Relaxed structures from a DFT study of an O vacancy near the interface of amorphous Al2O3 on β-Ga2O3(-201)

They can include metastable forms and reference structures, such as a clean host or a free molecule. Learned potentials proposed many of the starting structures, and made any amorphous part.

A periodic cell (Al48Ga60O161, charge +1, net moment 1 μB), relaxed in r2SCAN:
269
Lattice="10.5862 0 0 0.3246 10.5813 0 0 0 25.3893" pbc="T T T"
Al 0.493 9.953 0.039
Ga 6.007 8.713 0.169
Ga 9.921 2.276 0.341
Ga 3.712 6.689 0.252
Ga 7.883 0.17 0.443
Ga 1.722 4.296 0.36
O 3.412 4.886 0.798
O 5.485 6.971 0.793
O 1.043 2.711 1.012
O 7.646 9.104 1.039
O 0.423 5.541 1.073
O 4.785 9.97 1.103
O 9.635 0.499 1.179
O 6.678 1.463 1.249
O 3.913 1.932 1.223
O 6.213 4.045 1.174
O 8.407 6.146 1.164
O 2.626 7.722 1.286
O 10.513 8.515 1.315
O 1.878 10.454 1.308
O 8.791 3.405 1.351
Ga 6.48 5.905 2.042
Ga 4.355 3.792 2.089
Ga 2.098 1.636 2.21
Ga 8.722 8.045 2.203
Ga 3.229 9.299 2.187
Ga 1.06 7.202 2.252
Ga 5.08 0.814 2.429
Ga 7.285 2.918 2.512
Ga 9.398 4.966 2.475
Ga 10.872 10.133 2.64
O 2.782 3.233 3.146
O 4.954 5.334 3.129
O 7.145 7.384 3.157
O 3.334 0.408 3.294
O 5.521 2.539 3.337
O 9.913 6.733 3.262
O 7.689 4.651 3.361
O 2.096 6.046 3.422
O 4.312 8.202 3.415
O 1.515 8.854 3.412
O 0.655 1.112 3.466
O 10.541 3.932 3.536
O 9.284 9.473 3.455
O 6.481 10.27 3.497
O 8.356 1.776 3.585
Ga 3.801 6.515 3.972
Ga 6.008 8.554 4.026
Ga 1.674 4.374 4.064
Ga 7.813 0.118 4.165
Ga 10.034 2.279 4.161
Ga 9.767 6.894 5.141
Ga 3.204 0.535 5.158
Ga 5.388 2.658 5.204
Ga 7.574 4.78 5.22
Ga 1.395 8.966 5.26
O 4.909 0.965 5.71
O 7.092 3.087 5.741
O 9.285 5.211 5.717
O 0.867 7.287 5.735
O 3.085 9.442 5.746
O 4.231 3.855 5.935
O 1.502 4.496 5.927
O 6.417 5.975 5.941
O 3.678 6.618 5.869
O 8.616 8.068 5.945
O 5.876 8.722 5.902
O 7.698 0.271 5.999
O 2.068 1.727 5.96
O 9.882 2.4 6
O 10.801 10.181 5.976
Ga 4.862 5.392 6.947
Ga 4.108 8.362 6.948
Ga 0.514 1.144 6.993
Ga 8.114 2.036 7.02
Ga 2.688 3.262 6.974
Ga 10.3 4.152 6.992
Ga 1.909 6.241 6.959
Ga 7.063 7.499 6.963
Ga 9.243 9.598 6.991
Ga 6.263 10.492 6.979
O 9.325 0.783 8.006
O 6.553 1.454 8.005
O 0.926 2.908 7.995
O 8.738 3.582 8.012
O 3.112 5.028 7.984
O 0.358 5.668 8.003
O 5.286 7.131 7.975
O 2.535 7.788 7.956
O 7.468 9.236 7.991
O 4.725 9.9 7.982
O 1.55 0.069 8.216
O 3.73 2.196 8.202
O 5.901 4.325 8.206
O 8.094 6.428 8.211
O 10.279 8.527 8.217
Ga 3.247 0.514 8.764
Ga 5.409 2.653 8.792
Ga 7.582 4.768 8.807
Ga 9.785 6.853 8.796
Ga 1.39 8.966 8.776
Ga 5.171 7.252 9.843
Ga 9.196 0.907 9.864
Ga 0.788 3.043 9.856
Ga 2.978 5.15 9.854
Ga 7.347 9.359 9.855
O 0.306 1.356 10.412
O 2.49 3.467 10.405
O 4.67 5.584 10.432
O 6.861 7.681 10.425
O 9.038 9.805 10.418
O 3.119 0.64 10.625
O 8.036 2.108 10.632
O 10.21 4.236 10.628
O 4 8.439 10.609
O 1.251 9.09 10.634
O 6.184 10.569 10.608
O 5.292 2.771 10.654
O 7.467 4.89 10.673
O 1.82 6.336 10.655
O 9.661 6.985 10.662
Ga 1.348 0.277 11.629
Ga 6.478 1.522 11.64
Ga 4.636 9.98 11.617
Ga 3.526 2.406 11.661
Ga 8.663 3.652 11.655
Ga 5.692 4.525 11.703
Ga 0.253 5.76 11.68
Ga 7.884 6.623 11.712
Ga 2.451 7.869 11.651
Ga 10.078 8.731 11.665
O 1.981 1.803 12.646
O 10.7 10.281 12.636
O 4.727 1.164 12.713
O 6.92 3.286 12.732
O 4.123 3.951 12.668
O 6.316 6.06 12.708
O 8.521 8.166 12.67
O 2.87 9.606 12.663
O 7.508 0.446 12.846
O 9.701 2.582 12.847
O 9.104 5.398 12.78
O 0.674 7.524 12.777
O 5.667 8.911 12.835
O 1.286 4.676 12.853
O 3.451 6.844 12.943
Ga 9.209 0.898 13.35
Ga 0.815 2.997 13.393
Ga 2.957 5.149 13.445
Ga 7.355 9.345 13.405
Ga 5.149 7.266 13.456
Al 2.776 9.721 14.429
Al 4.654 1.196 14.511
Al 6.863 3.361 14.521
Al 9.116 5.465 14.603
Al 0.542 7.623 14.585
O 6.28 1.746 15.017
O 4.432 10.142 14.958
O 8.51 3.842 15.112
O 10.753 5.956 15.116
O 2.148 8.219 15.146
O 1.277 0.228 15.152
O 9.063 0.983 15.196
O 0.725 2.909 15.228
O 5.647 4.514 15.198
O 3.508 2.293 15.348
O 2.861 5.04 15.258
O 7.994 6.655 15.32
O 5.315 7.359 15.309
O 7.24 9.477 15.253
O 9.97 8.738 15.388
Al 6.41 6.051 15.908
Al 1.844 1.7 16.004
Al 7.29 0.634 16.105
Al 4.042 3.886 16.066
Al 9.63 2.698 16.218
Al 5.546 9.032 16.161
Al 10.476 10.332 16.172
Al 1.328 5.136 16.43
Al 8.442 8.284 16.419
Al 2.326 8.284 16.942
O 5.638 0.11 17.09
O 0.09 1.349 17.129
O 7.946 2.172 17.158
O 10.437 4.156 17.187
O 8.715 10.165 17.224
O 1.489 6.763 17.342
O 6.728 8.064 17.342
O 3.933 9.019 17.271
O 2.609 4.152 17.421
O 6.898 5.233 17.395
O 2.59 1.017 17.546
O 1.02 9.42 17.458
O 5.066 3.5 17.636
O 9.282 7.183 17.701
Al 4.068 0.113 17.906
Al 6.934 3.402 18.076
Al 1.063 0.396 18.277
Al 8.178 5.94 18.359
Al 3.783 4.09 18.686
Al 0.298 7.428 18.662
Al 7.764 0.6 18.786
Al 10.179 4.099 18.917
O 8.42 4.252 19.001
Al 6.613 8.278 19.108
O 6.553 1.986 19.247
O 10.669 5.748 19.541
O 4.213 5.539 19.627
O 2.073 7.873 19.639
O 4.324 0.393 19.677
O 7.45 6.797 19.734
O 4.903 8.275 19.746
O 7.507 9.664 19.694
O 9.111 0.701 19.883
O 0.438 2.87 19.854
O 10.274 8.579 19.916
O 1.153 0.152 19.95
O 3.47 2.915 19.977
Al 3.563 7.133 20.101
Al 5.108 1.985 20.297
Al 1.915 3.066 20.801
Al 9.037 9.621 20.841
Al 4.388 9.656 20.801
Al 10.518 1.265 20.885
Al 1.203 9.087 20.858
O 5.59 3.707 21.218
Al 5.059 5.359 21.27
Al 0.323 5.847 21.278
Al 7.995 6.506 21.4
O 1.677 4.681 21.615
O 9.25 5.248 21.839
O 4.019 6.733 21.836
O 2.907 9.384 21.779
O 1.581 1.819 21.938
O 8.632 8.039 21.927
O 10.598 10.238 21.909
O 5.463 1.379 21.968
O 0.896 7.338 22.004
O 6.396 6.231 22.088
O 5.529 9.246 22.082
O 9.509 2.208 22.23
O 8.162 10.526 22.333
Al 5.843 2.941 22.789
Al 6.505 10.539 22.753
Al 8.982 3.746 22.908
Al 5.488 7.62 22.888
Al 2.689 4.855 23.095
Al 9.287 0.642 23.221
O 7.286 3.698 23.512
Al 3.103 9.41 23.571
Al 1.775 1.742 23.662
Al 0.963 7.384 23.741
Al 8.64 8.311 23.68
O 6.924 7.984 24.004
O 3.085 0.539 24.085
O 2.187 3.44 24.071
O 2.146 6.123 24.223
O 9.855 7.05 24.24
O 4.249 8.126 24.185
O 0.273 1.043 24.344
O 1.531 8.959 24.267
O 5.319 2.458 24.403
O 9.847 4.165 24.405
O 9.444 9.735 24.411
O 6.195 10.501 24.496
O 8.292 1.666 24.672
Al 4.509 0.981 25.148
Al 6.888 2.894 25.226
Al 9.609 5.67 25.309

A periodic cell (Al48Ga60O161, charge +2), relaxed in r2SCAN:
269
Lattice="10.5862 0 0 0.3246 10.5813 0 0 0 25.3893" pbc="T T T"
Al 0.473 9.89 0.06
Ga 3.663 6.654 0.2
Ga 5.996 8.653 0.188
Ga 7.805 0.12 0.374
Ga 9.913 2.075 0.437
Ga 1.8 4.131 0.751
O 3.45 4.871 0.821
O 5.456 6.92 0.771
O 7.641 9.051 1.029
O 8.72 3.399 1.074
O 0.416 5.429 1.129
O 8.456 6.124 1.129
O 4.807 9.931 1.109
O 9.589 0.388 1.208
O 3.935 1.912 1.231
O 0.95 2.589 1.175
O 6.229 4.05 1.22
O 6.704 1.446 1.274
O 2.624 7.686 1.283
O 10.523 8.456 1.31
O 1.874 10.404 1.337
Ga 6.456 5.892 2.037
Ga 4.416 3.767 2.111
Ga 8.728 8.024 2.198
Ga 3.257 9.25 2.176
Ga 2.11 1.536 2.273
Ga 1.079 7.201 2.3
Ga 5.099 0.779 2.434
Ga 7.276 2.896 2.53
Ga 9.419 4.989 2.458
Ga 10.877 10.084 2.676
O 2.724 3.273 3.033
O 7.149 7.345 3.138
O 4.976 5.306 3.168
O 3.352 0.387 3.309
O 7.745 4.602 3.336
O 9.922 6.723 3.271
O 5.514 2.516 3.352
O 2.108 6.016 3.422
O 4.329 8.169 3.408
O 1.525 8.815 3.431
O 0.658 1.049 3.521
O 8.395 1.755 3.53
O 10.529 3.898 3.504
O 9.285 9.432 3.465
O 6.5 10.238 3.493
Ga 3.812 6.49 3.99
Ga 6.023 8.523 4.032
Ga 1.654 4.361 4.084
Ga 7.829 0.104 4.156
Ga 10.05 2.254 4.18
Ga 3.216 0.513 5.187
Ga 5.397 2.642 5.23
Ga 7.591 4.764 5.209
Ga 9.771 6.885 5.156
Ga 1.403 8.948 5.286
O 4.926 0.942 5.707
O 7.114 3.064 5.711
O 9.3 5.193 5.705
O 0.878 7.262 5.734
O 3.1 9.416 5.743
O 4.226 3.842 5.923
O 1.499 4.476 5.928
O 6.428 5.957 5.923
O 3.683 6.602 5.875
O 8.618 8.06 5.942
O 5.885 8.703 5.898
O 7.712 0.267 5.986
O 2.075 1.722 5.95
O 9.888 2.389 6.004
O 10.808 10.168 5.981
Ga 4.869 5.378 6.944
Ga 0.519 1.134 7.002
Ga 8.121 2.025 7.023
Ga 2.691 3.251 6.986
Ga 10.299 4.143 7.004
Ga 1.913 6.232 6.975
Ga 7.069 7.483 6.964
Ga 4.118 8.347 6.959
Ga 9.247 9.59 6.997
Ga 6.276 10.477 6.982
O 9.33 0.775 8.006
O 6.557 1.449 7.994
O 0.93 2.898 7.995
O 8.737 3.575 8.007
O 3.115 5.015 7.98
O 0.36 5.659 8.004
O 5.297 7.117 7.971
O 2.539 7.781 7.957
O 7.476 9.231 7.987
O 4.733 9.889 7.978
O 1.563 0.057 8.207
O 3.741 2.181 8.193
O 5.909 4.31 8.188
O 8.102 6.415 8.202
O 10.287 8.514 8.211
Ga 3.256 0.502 8.768
Ga 5.415 2.644 8.794
Ga 7.583 4.761 8.809
Ga 9.788 6.846 8.803
Ga 1.393 8.96 8.78
Ga 5.173 7.254 9.843
Ga 9.197 0.91 9.867
Ga 0.789 3.046 9.859
Ga 2.978 5.153 9.856
Ga 7.349 9.363 9.855
O 0.309 1.358 10.406
O 2.493 3.467 10.397
O 4.673 5.584 10.42
O 6.863 7.683 10.417
O 9.04 9.806 10.414
O 3.122 0.646 10.621
O 8.036 2.116 10.624
O 5.294 2.776 10.65
O 10.208 4.243 10.62
O 1.817 6.343 10.642
O 3.999 8.446 10.595
O 1.249 9.098 10.633
O 6.186 10.576 10.599
O 7.465 4.894 10.67
O 9.657 6.988 10.663
Ga 1.347 0.283 11.627
Ga 6.48 1.53 11.636
Ga 2.449 7.876 11.643
Ga 4.636 9.988 11.609
Ga 3.529 2.412 11.657
Ga 8.663 3.66 11.653
Ga 5.692 4.532 11.701
Ga 0.251 5.768 11.677
Ga 7.883 6.63 11.713
Ga 10.076 8.74 11.668
O 1.983 1.808 12.643
O 10.698 10.292 12.639
O 4.732 1.175 12.707
O 6.921 3.295 12.729
O 4.122 3.958 12.662
O 6.312 6.07 12.703
O 8.518 8.175 12.668
O 2.872 9.618 12.654
O 7.51 0.459 12.844
O 9.701 2.593 12.845
O 1.286 4.684 12.843
O 9.098 5.401 12.782
O 0.673 7.532 12.767
O 5.664 8.923 12.826
O 3.449 6.853 12.926
Ga 9.209 0.912 13.353
Ga 0.817 3.005 13.383
Ga 2.956 5.159 13.432
Ga 5.143 7.279 13.446
Ga 7.351 9.359 13.393
Al 2.774 9.747 14.417
Al 4.655 1.217 14.503
Al 6.858 3.375 14.514
Al 9.109 5.475 14.605
Al 0.54 7.642 14.573
O 6.278 1.764 15.025
O 4.432 10.166 14.955
O 8.498 3.848 15.134
O 10.746 5.975 15.108
O 2.149 8.242 15.125
O 1.276 0.241 15.16
O 9.054 1.025 15.202
O 0.726 2.917 15.218
O 5.641 4.53 15.184
O 2.857 5.062 15.244
O 7.228 9.504 15.241
O 3.505 2.311 15.339
O 7.985 6.669 15.312
O 5.301 7.381 15.299
O 9.967 8.762 15.367
Al 6.395 6.071 15.887
Al 1.849 1.718 15.995
Al 4.034 3.908 16.048
Al 7.281 0.642 16.103
Al 5.533 9.058 16.148
Al 9.646 2.71 16.205
Al 10.455 10.35 16.175
Al 1.324 5.165 16.413
Al 8.433 8.321 16.394
Al 2.336 8.313 16.913
O 5.642 0.137 17.115
O 0.08 1.363 17.131
O 7.904 2.142 17.236
O 10.431 4.169 17.167
O 8.724 10.174 17.201
O 1.498 6.799 17.313
O 6.721 8.1 17.317
O 3.931 9.055 17.265
O 2.585 4.176 17.406
O 6.871 5.263 17.388
O 2.586 1.04 17.546
O 1.009 9.42 17.469
O 5.04 3.53 17.622
O 9.274 7.227 17.675
Al 4.068 0.15 17.92
Al 6.901 3.455 18.078
Al 1.062 0.415 18.269
Al 8.16 5.993 18.324
Al 0.3 7.512 18.595
Al 3.758 4.133 18.664
Al 7.745 0.718 18.762
Al 10.182 4.142 18.895
O 8.421 4.314 18.984
Al 6.609 8.368 19.066
O 6.51 2.128 19.333
O 10.713 5.799 19.463
O 4.234 5.604 19.567
O 2.075 7.928 19.628
O 4.299 0.473 19.704
O 7.414 6.866 19.689
O 4.907 8.371 19.721
O 7.492 9.755 19.669
O 1.148 0.204 19.95
O 9.096 0.766 19.87
O 0.434 2.914 19.863
O 10.262 8.623 19.895
O 3.434 3.012 20.002
Al 3.58 7.206 20.061
Al 5.05 2.055 20.358
Al 1.887 3.135 20.846
Al 1.195 9.13 20.848
Al 4.374 9.716 20.807
Al 9.024 9.688 20.804
Al 10.509 1.308 20.861
Al 5.102 5.485 21.181
Al 0.282 5.98 21.181
Al 7.979 6.597 21.34
O 5.372 3.814 21.453
O 1.436 4.677 21.733
O 9.214 5.337 21.706
O 4.083 6.813 21.771
O 2.895 9.433 21.783
O 8.613 8.109 21.898
O 10.598 10.294 21.895
O 5.519 1.443 22.001
O 1.612 1.885 21.999
O 0.867 7.43 21.968
O 6.427 6.273 22.074
O 5.493 9.311 22.115
O 9.539 2.256 22.226
O 8.17 10.569 22.318
Al 9.032 3.843 22.77
Al 6.522 10.574 22.758
Al 5.954 2.969 22.857
Al 5.464 7.646 22.854
Al 9.294 0.662 23.217
O 7.426 3.76 23.537
Al 1.373 4.638 23.493
Al 3.134 9.411 23.567
Al 1.803 1.665 23.713
Al 0.932 7.471 23.702
Al 8.604 8.341 23.653
O 10.187 4.462 24.049
O 6.891 8.009 23.986
O 3.16 0.529 24.1
O 9.832 7.126 24.225
O 4.218 8.078 24.176
O 2.106 3.318 24.309
O 1.934 6.119 24.251
O 1.551 8.998 24.265
O 0.281 1.007 24.385
O 9.436 9.732 24.397
O 5.449 2.513 24.463
O 6.27 10.53 24.522
O 8.325 1.618 24.642
Al 4.592 1.032 25.151
Al 7.067 2.95 25.285
Al 9.7 5.735 25.287

A periodic cell (Al48Ga60O161), relaxed in r2SCAN:
269
Lattice="10.5862 0 0 0.3246 10.5813 0 0 0 25.3893" pbc="T T T"
Al 0.473 9.932 0.019
Ga 5.979 8.687 0.132
Ga 3.692 6.65 0.212
Ga 9.898 2.266 0.338
Ga 7.846 0.15 0.422
Ga 1.717 4.261 0.359
O 3.395 4.856 0.834
O 5.461 6.945 0.786
O 1.016 2.694 1.042
O 7.615 9.085 1.039
O 0.419 5.522 1.06
O 4.772 9.955 1.103
O 9.608 0.475 1.172
O 3.889 1.911 1.241
O 6.216 4.023 1.166
O 8.401 6.135 1.16
O 6.659 1.442 1.257
O 2.625 7.691 1.28
O 10.498 8.494 1.308
O 1.859 10.431 1.306
O 8.825 3.385 1.41
Ga 6.466 5.885 2.023
Ga 4.343 3.765 2.096
Ga 2.084 1.616 2.213
Ga 1.053 7.18 2.234
Ga 8.704 8.026 2.183
Ga 3.22 9.276 2.166
Ga 5.074 0.793 2.421
Ga 7.281 2.901 2.487
Ga 9.395 4.946 2.475
Ga 10.856 10.114 2.622
O 4.952 5.311 3.138
O 2.777 3.203 3.176
O 7.134 7.363 3.155
O 3.323 0.385 3.295
O 5.515 2.525 3.336
O 9.907 6.715 3.256
O 7.679 4.64 3.359
O 2.084 6.032 3.429
O 4.299 8.188 3.417
O 1.501 8.835 3.404
O 0.639 1.086 3.472
O 9.272 9.449 3.453
O 6.467 10.256 3.508
O 8.336 1.764 3.599
O 10.534 3.928 3.566
Ga 3.794 6.498 3.959
Ga 5.998 8.536 4.016
Ga 10.02 2.265 4.15
Ga 1.671 4.358 4.068
Ga 7.806 0.1 4.157
Ga 9.762 6.886 5.129
Ga 3.197 0.527 5.151
Ga 5.384 2.651 5.195
Ga 7.567 4.773 5.209
Ga 1.389 8.958 5.245
O 4.9 0.961 5.716
O 7.082 3.085 5.75
O 9.274 5.211 5.726
O 0.857 7.283 5.74
O 3.074 9.437 5.75
O 4.23 3.846 5.942
O 1.5 4.491 5.935
O 6.415 5.967 5.946
O 3.674 6.61 5.867
O 8.614 8.059 5.947
O 5.87 8.713 5.899
O 7.693 0.262 5.997
O 2.067 1.719 5.965
O 9.878 2.393 5.997
O 10.799 10.171 5.979
Ga 4.859 5.386 6.945
Ga 4.105 8.355 6.94
Ga 0.51 1.138 6.988
Ga 8.112 2.031 7.013
Ga 2.685 3.256 6.975
Ga 10.297 4.147 6.986
Ga 1.906 6.236 6.955
Ga 7.06 7.493 6.961
Ga 9.24 9.591 6.988
Ga 6.26 10.486 6.973
O 9.322 0.78 8.005
O 6.552 1.447 8.006
O 0.924 2.904 7.995
O 8.738 3.575 8.014
O 3.112 5.027 7.987
O 0.357 5.663 8.006
O 5.284 7.128 7.976
O 2.534 7.782 7.958
O 7.465 9.232 7.99
O 4.722 9.893 7.981
O 1.548 0.067 8.218
O 3.729 2.193 8.208
O 5.899 4.323 8.211
O 8.091 6.426 8.215
O 10.277 8.526 8.22
Ga 3.246 0.508 8.763
Ga 5.41 2.649 8.79
Ga 7.583 4.764 8.805
Ga 9.785 6.85 8.794
Ga 1.389 8.963 8.774
Ga 5.171 7.259 9.843
Ga 9.197 0.915 9.862
Ga 0.789 3.049 9.854
Ga 2.98 5.158 9.856
Ga 7.348 9.368 9.853
O 0.308 1.362 10.409
O 2.491 3.474 10.404
O 4.672 5.591 10.433
O 6.862 7.689 10.422
O 9.039 9.812 10.415
O 3.121 0.643 10.624
O 8.037 2.118 10.63
O 10.213 4.245 10.627
O 4.003 8.446 10.611
O 1.255 9.095 10.633
O 6.185 10.578 10.606
O 5.295 2.777 10.654
O 7.471 4.897 10.672
O 1.824 6.346 10.657
O 9.666 6.994 10.661
Ga 1.352 0.285 11.628
Ga 6.481 1.532 11.644
Ga 4.64 9.989 11.622
Ga 3.53 2.416 11.66
Ga 8.666 3.661 11.657
Ga 5.697 4.534 11.706
Ga 0.257 5.77 11.683
Ga 7.888 6.635 11.71
Ga 2.454 7.878 11.658
Ga 10.082 8.74 11.665
O 1.984 1.814 12.64
O 10.703 10.291 12.631
O 4.73 1.175 12.712
O 6.926 3.3 12.735
O 4.126 3.961 12.666
O 6.321 6.071 12.705
O 8.525 8.178 12.666
O 2.873 9.615 12.666
O 7.515 0.453 12.838
O 9.71 2.587 12.838
O 9.113 5.415 12.774
O 0.681 7.538 12.782
O 5.677 8.918 12.831
O 1.296 4.685 12.851
O 3.458 6.852 12.945
Ga 9.215 0.907 13.352
Ga 0.82 3.007 13.395
Ga 7.362 9.356 13.414
Ga 2.964 5.156 13.456
Ga 5.156 7.276 13.463
Al 2.784 9.737 14.437
Al 4.66 1.214 14.515
Al 6.875 3.382 14.531
Al 9.129 5.492 14.599
Al 0.554 7.643 14.597
O 4.443 10.156 14.943
O 6.288 1.762 15.003
O 1.288 0.255 15.141
O 8.531 3.87 15.086
O 10.765 5.973 15.114
O 9.075 0.99 15.19
O 0.733 2.929 15.226
O 5.658 4.534 15.207
O 2.156 8.239 15.157
O 2.873 5.056 15.265
O 8.005 6.678 15.315
O 5.326 7.376 15.311
O 7.253 9.495 15.255
O 3.519 2.313 15.353
O 9.978 8.757 15.395
Al 6.426 6.074 15.921
Al 1.85 1.721 16.011
Al 7.297 0.669 16.113
Al 4.053 3.903 16.095
Al 9.632 2.731 16.22
Al 5.553 9.055 16.165
Al 10.489 10.356 16.175
Al 1.343 5.154 16.443
Al 8.454 8.296 16.43
Al 2.329 8.309 16.964
O 5.637 0.13 17.07
O 0.1 1.379 17.125
O 7.958 2.238 17.095
O 10.457 4.177 17.192
O 8.715 10.198 17.233
O 1.492 6.78 17.345
O 6.739 8.078 17.338
O 3.94 9.046 17.259
O 2.629 4.168 17.426
O 6.922 5.247 17.395
O 1.032 9.461 17.447
O 2.599 1.037 17.547
O 5.078 3.524 17.662
O 9.298 7.188 17.708
Al 4.081 0.137 17.918
Al 6.955 3.408 18.089
Al 1.069 0.428 18.285
Al 8.197 5.942 18.371
Al 3.787 4.109 18.722
Al 0.315 7.411 18.696
Al 7.776 0.561 18.815
Al 10.201 4.101 18.927
O 8.444 4.252 18.997
Al 6.617 8.27 19.113
O 6.592 1.942 19.201
O 10.689 5.74 19.567
O 2.09 7.901 19.621
O 4.353 0.426 19.673
O 4.148 5.545 19.681
O 7.463 6.802 19.73
O 4.911 8.325 19.713
O 7.527 9.643 19.701
O 9.129 0.693 19.887
O 0.454 2.869 19.86
O 10.286 8.581 19.921
O 1.156 0.16 19.952
O 3.47 2.914 19.986
Al 3.591 7.167 20.108
Al 5.165 2.042 20.295
Al 1.928 3.068 20.83
Al 4.401 9.693 20.8
Al 10.523 1.268 20.898
Al 1.216 9.095 20.854
Al 9.043 9.603 20.859
O 5.72 3.722 21.062
Al 0.331 5.803 21.319
Al 4.953 5.296 21.398
Al 7.965 6.481 21.405
O 1.676 4.652 21.674
O 9.229 5.229 21.848
O 4.06 6.872 21.814
O 2.906 9.419 21.772
O 1.562 1.804 21.945
O 8.628 8.021 21.924
O 10.591 10.232 21.916
O 5.392 1.456 21.991
O 0.904 7.317 22
O 6.376 6.221 22.093
O 5.544 9.302 22.081
O 9.49 2.204 22.235
O 8.143 10.543 22.318
Al 6.162 0.047 22.749
Al 5.616 3.108 22.783
Al 5.487 7.643 22.844
Al 8.898 3.728 22.905
Al 2.85 4.741 23.103
Al 9.265 0.64 23.213
O 7.194 3.693 23.503
Al 3.102 9.403 23.561
Al 1.753 1.722 23.667
Al 1.009 7.333 23.734
Al 8.642 8.281 23.673
O 6.927 7.969 23.998
O 3.059 0.522 24.1
O 2.156 3.401 24.105
O 2.231 6.086 24.207
O 9.882 7.028 24.235
O 4.276 8.161 24.194
O 0.249 1.024 24.349
O 1.531 8.928 24.264
O 5.252 2.444 24.419
O 9.77 4.133 24.414
O 9.421 9.722 24.402
O 6.198 10.51 24.502
O 8.266 1.669 24.677
Al 4.484 0.968 25.149
Al 6.824 2.874 25.166
Al 9.597 5.652 25.299
